Relaxed point defects in LiHf3N4 (Pm-3m)

Each is one defect in a periodic cell, named by the atoms that it adds and removes. Nearby atoms may have rearranged, and its site needn't be the most stable one. Unless it was free, the lattice is the bulk crystal's, which may come from another functional.

One N vacancy (Hf27Li9N35), relaxed in r2SCAN:
71
Lattice="0 -4.4527 -8.9055 -8.9055 0 4.4527 -4.4527 8.9055 0" pbc="T T T"
Hf -4.46 -2.224 -6.678
N -2.226 -2.239 -6.676
N -4.453 0 -6.679
N -6.68 2.239 -6.682
Hf -4.445 2.224 -6.68
Hf -6.679 4.453 -6.679
N -4.435 4.452 -6.687
Hf -2.228 -0.015 -6.644
N -8.888 -2.228 -4.451
N -4.473 -2.233 -4.453
N 0 -2.227 -4.453
Li -8.905 0 -4.453
N -6.683 -0.002 -4.457
Li -4.446 0.009 -4.451
Hf -11.133 2.073 -4.459
N -8.923 2.228 -4.454
N -4.456 2.219 -4.455
Li -8.833 4.453 -4.453
N -6.683 4.453 -4.458
Hf -2.219 -2.227 -4.45
Hf -6.678 -2.073 -4.446
N -11.127 0.002 -4.449
N -2.227 -0.019 -4.443
Hf -6.674 2.228 -4.448
Hf -2.225 2.188 -4.438
Li -4.477 4.452 -4.444
Hf -8.898 -2.226 -2.227
N -6.679 -2.236 -2.242
Hf -4.46 -2.228 -2.228
N -8.904 -0.001 -2.218
Hf -6.679 0.017 -2.188
N -4.454 -0.002 -2.219
Hf -2.232 0.005 -2.227
N -11.132 2.226 -2.235
Hf -8.914 2.226 -2.226
N -6.683 2.239 -2.234
Hf -4.453 2.226 -2.226
N -2.222 2.214 -2.219
Hf -6.673 4.448 -2.225
N -8.926 4.453 -2.236
N -4.451 4.455 -2.234
N -6.679 6.679 -2.226
Hf -4.445 6.681 -2.225
Hf -11.134 4.445 -2.084
Li -8.919 -0.002 -0.007
N -6.678 0.006 0.013
Li -4.429 0.001 -0.009
N -2.223 0 0.005
Li -0.072 0 0
N -8.905 2.226 0
N -4.45 2.234 0.003
Hf -2.232 2.225 -0.005
Hf -6.68 2.264 -0.014
N -11.133 4.447 -0.013
Li -4.459 4.443 -0.002
Li -8.892 4.455 0.007
N -6.679 4.471 -0.01
Hf -11.132 6.679 0
N -8.906 6.68 0
Hf -6.687 6.68 -0.003
N -4.432 6.685 0
Hf -6.677 0.008 2.084
N -8.885 0 2.236
N -4.47 0.001 2.234
Hf -8.897 2.227 2.226
N -6.679 2.227 2.235
Hf -11.132 4.436 2.188
N -8.907 4.454 2.218
Hf -6.678 4.468 2.191
N -11.132 6.689 2.242
Hf -8.913 6.679 2.227
